Relaxed surfaces of Sc3InN (Pm-3m)

Miller indices refer to the conventional cell with roughly a = 4.4 Å. A slab's termination, or an adsorbate's site, needn't be the most stable one. Unless it was free, the lattice is the bulk crystal's, which may come from another functional.

A (221) slab (14 In, 14 N and 42 Sc atoms), relaxed in r2SCAN:
70
Lattice="6.2988 0 0 0 18.8963 0 0 0 25.2924" pbc="T T F"
Sc 0 18.185 7.401
In 3.149 17.817 7.526
Sc 1.625 15.271 8.115
Sc 4.674 15.271 8.115
Sc 1.473 5.824 8.338
Sc 4.826 5.824 8.338
N 0 1.029 8.408
N 3.149 10.554 8.566
Sc 0 3.145 8.771
Sc 3.149 12.522 8.777
In 0 12.636 8.847
In 3.149 3.315 8.947
Sc 1.57 9.814 9.451
Sc 4.729 9.814 9.451
N 3.149 14.733 9.624
Sc 1.617 0.613 9.659
Sc 4.682 0.613 9.659
N 0 5.238 9.784
In 0 16.811 10.36
Sc 3.149 16.83 10.392
In 3.149 7.298 10.456
Sc 0 7.295 10.588
N 0 9.398 11.149
Sc 1.585 14.17 11.07
Sc 4.713 14.17 11.07
N 3.149 0.027 11.195
Sc 1.568 4.691 11.244
Sc 4.73 4.691 11.244
Sc 0 11.529 11.751
In 3.149 11.548 11.82
In 0 2.109 11.946
Sc 3.149 2.11 11.972
Sc 1.575 8.923 12.646
Sc 4.724 8.923 12.646
N 0 13.639 12.559
Sc 1.575 18.371 12.646
Sc 4.724 18.371 12.646
N 3.149 4.207 12.734
Sc 0 15.737 13.32
In 3.149 15.738 13.346
In 0 6.299 13.473
Sc 3.149 6.317 13.541
Sc 1.581 13.156 14.048
Sc 4.718 13.156 14.048
N 3.149 8.448 14.143
N 0 17.819 14.098
Sc 1.564 3.677 14.222
Sc 4.735 3.677 14.222
Sc 3.149 10.551 14.704
In 0 10.548 14.836
Sc 0 1.017 14.9
In 3.149 1.036 14.932
N 3.149 12.609 15.509
Sc 1.533 17.233 15.633
Sc 4.766 17.233 15.633
N 0 3.114 15.668
Sc 1.58 8.032 15.842
Sc 4.719 8.032 15.842
In 0 14.532 16.346
In 3.149 5.211 16.446
Sc 0 5.325 16.516
Sc 3.149 14.701 16.521
N 0 7.292 16.727
N 3.149 16.817 16.884
Sc 1.676 12.023 16.955
Sc 4.622 12.023 16.955
Sc 1.525 2.576 17.178
Sc 4.774 2.576 17.178
In 0 0.03 17.767
Sc 3.149 18.558 17.891

A (211) slab (6 In, 6 N and 18 Sc atoms), relaxed in r2SCAN:
30
Lattice="6.2988 0 0 0 7.7144 0 0 0 25.8098" pbc="T T F"
Sc 5.036 7.56 7.53
In 6.232 2.528 8.348
Sc 3.088 2.581 8.392
N 6.198 6.406 8.553
Sc 1.583 5.199 9.037
Sc 4.736 5.055 9.276
N 3.091 3.841 10.13
In 3.183 7.709 10.123
Sc 0.075 0.004 10.213
Sc 4.67 2.525 11.107
Sc 1.504 2.625 11.067
Sc 3.105 5.154 11.936
N 0 1.297 12.029
In 6.271 5.133 12.006
Sc 1.617 0.035 12.888
Sc 4.766 7.68 12.921
In 3.122 2.582 13.803
N 3.15 6.417 13.78
Sc 6.255 2.561 13.873
Sc 4.653 5.09 14.743
Sc 1.521 5.19 14.703
Sc 3.225 7.71 15.597
In 0.034 0.005 15.687
N 6.24 3.873 15.679
Sc 1.586 2.66 16.534
Sc 4.732 2.515 16.773
N 3.049 1.309 17.257
Sc 6.237 5.133 17.418
In 3.083 5.186 17.462
Sc 1.887 0.155 18.28

A (221) slab (7 In, 7 N and 21 Sc atoms), relaxed in r2SCAN with the first 15 atoms held:
35
Lattice="6.2988 0 0 3.1494 9.4482 0 0 0 24.5501" pbc="T T F"
In 3.149 7.349 10.419
Sc 6.299 7.349 10.419
N 3.149 0 11.162
Sc 1.575 4.724 11.162
Sc 4.724 4.724 11.162
Sc 3.149 2.1 11.904
In 6.299 2.1 11.904
N 3.149 4.199 12.646
Sc 4.724 8.923 12.646
Sc 7.873 8.923 12.646
Sc 3.149 6.299 13.389
In 6.299 6.299 13.389
Sc 1.575 3.674 14.131
Sc 4.724 3.674 14.131
N 3.149 8.398 14.131
Sc 3.149 8.688 7.385
In 6.299 8.304 7.528
Sc 4.784 5.778 8.167
Sc 7.814 5.778 8.167
N 6.299 0.977 8.385
Sc 6.299 3.085 8.793
In 3.149 3.229 8.93
Sc 1.618 0.564 9.636
Sc 4.681 0.564 9.636
N 6.299 5.23 9.689
Sc 6.299 1.036 14.754
In 3.149 1.042 14.894
N 6.299 3.082 15.561
Sc 4.722 7.927 15.804
Sc 7.876 7.927 15.804
In 3.149 5.098 16.398
Sc 6.299 5.225 16.536
N 6.299 7.198 16.701
Sc 1.474 2.529 17.015
Sc 4.825 2.529 17.015

A (311) slab (8 In, 8 N and 24 Sc atoms), relaxed in r2SCAN with the first 15 atoms held:
40
Lattice="6.2988 0 0 3.1494 10.4453 0 0 0 26.3147" pbc="T T F"
Sc 1.575 4.273 11.479
Sc 4.724 4.273 11.479
Sc 3.149 9.496 11.479
In 6.299 9.496 11.479
N 3.149 2.849 12.15
Sc 1.575 1.424 12.822
Sc 4.724 1.424 12.822
In 3.149 6.647 12.822
Sc 6.299 6.647 12.822
N 0 0 13.493
Sc 3.149 3.798 14.165
In 6.299 3.798 14.165
Sc 4.724 9.021 14.165
Sc 7.873 9.021 14.165
N 6.299 7.597 14.836
Sc 3.149 7.529 7.537
In 6.299 7.682 7.589
Sc 4.664 9.943 8.709
Sc 7.933 9.943 8.709
Sc 6.299 4.754 8.812
In 3.149 4.801 8.902
N 3.149 8.552 9.502
In 6.299 1.884 10.112
Sc 3.149 2.002 10.092
Sc 4.725 7.117 10.144
Sc 7.873 7.117 10.144
N 6.299 5.683 10.81
In 3.149 0.984 15.459
Sc 6.299 0.992 15.484
Sc 4.699 6.184 15.568
Sc 7.899 6.184 15.568
N 3.149 4.697 16.118
In 3.149 8.607 16.847
Sc 1.577 3.379 16.893
Sc 4.722 3.379 16.893
Sc 6.299 8.491 17.004
N 6.299 1.995 17.437
Sc 1.596 0.533 18.139
Sc 4.703 0.533 18.139
N 6.299 9.835 18.474

A (311) slab (16 In, 16 N and 48 Sc atoms), relaxed in r2SCAN:
80
Lattice="10.9098 0 0 -3.6366 12.0612 0 0 0 25.6432" pbc="T T F"
N 5.161 11.424 7.795
Sc 7.292 0.55 8.129
Sc 4.56 9.603 8.127
In 1.929 0.58 8.206
Sc 6.319 3.525 8.19
Sc 0.854 3.552 8.172
In 0.06 6.599 8.218
Sc 5.391 6.582 8.19
Sc -0.927 9.585 8.171
N 5.515 1.727 8.885
N 3.726 7.638 8.88
Sc 6.465 11.816 9.272
Sc 3.625 2.731 9.398
In 9.049 2.757 9.44
Sc 2.703 5.762 9.398
Sc 8.254 5.78 9.423
Sc 1.834 8.744 9.386
In 7.253 8.736 9.432
Sc 0.915 11.817 9.387
N 1.815 3.837 10.085
N 0.02 9.874 10.082
Sc 0.908 1.906 10.785
Sc -0.005 4.942 10.798
In 5.468 4.939 10.795
Sc -0.899 7.943 10.791
Sc -1.816 10.978 10.778
In 3.617 10.958 10.82
Sc 6.355 1.899 10.855
Sc 4.528 7.961 10.851
N 0.008 0 11.472
N 9.078 6.029 11.486
Sc 9.092 1.072 12.101
Sc 2.734 4.111 12.125
Sc 8.17 4.12 12.135
Sc 7.269 7.117 12.132
Sc 0.921 10.148 12.118
Sc 6.354 10.161 12.097
In 3.639 1.097 12.167
In 1.822 7.129 12.165
N 7.277 2.182 12.824
N 5.451 8.234 12.82
Sc 0.898 0.268 13.525
Sc 6.374 0.256 13.546
In -0.004 3.288 13.479
Sc 5.459 3.3 13.511
Sc -0.916 6.305 13.518
Sc 4.558 6.297 13.508
In -1.821 9.32 13.476
Sc 3.636 9.344 13.542
N 3.65 4.387 14.158
N 1.81 10.417 14.172
Sc 8.2 2.456 14.792
Sc 1.824 5.474 14.845
In 7.26 5.478 14.848
Sc 6.373 8.517 14.788
In 5.474 11.519 14.823
Sc 2.717 2.474 14.853
Sc 0.911 8.511 14.858
Sc -0.002 11.5 14.865
N 1.798 0.543 15.561
N 0.003 6.579 15.558
In 5.475 1.68 16.211
Sc 4.474 4.636 16.22
Sc -0.885 4.655 16.246
Sc -1.807 7.686 16.245
In 3.679 7.659 16.203
Sc -0.016 1.673 16.257
Sc -2.733 10.66 16.256
Sc 2.626 10.662 16.371
N 9.002 2.778 16.763
N 7.213 8.689 16.759
In 1.758 3.818 17.426
In -0.111 9.837 17.437
Sc 2.745 0.832 17.472
Sc 8.168 0.814 17.516
Sc 7.337 3.834 17.454
Sc 0.964 6.864 17.471
Sc 6.409 6.892 17.453
Sc 5.436 9.867 17.515
N 3.93 11.054 17.848
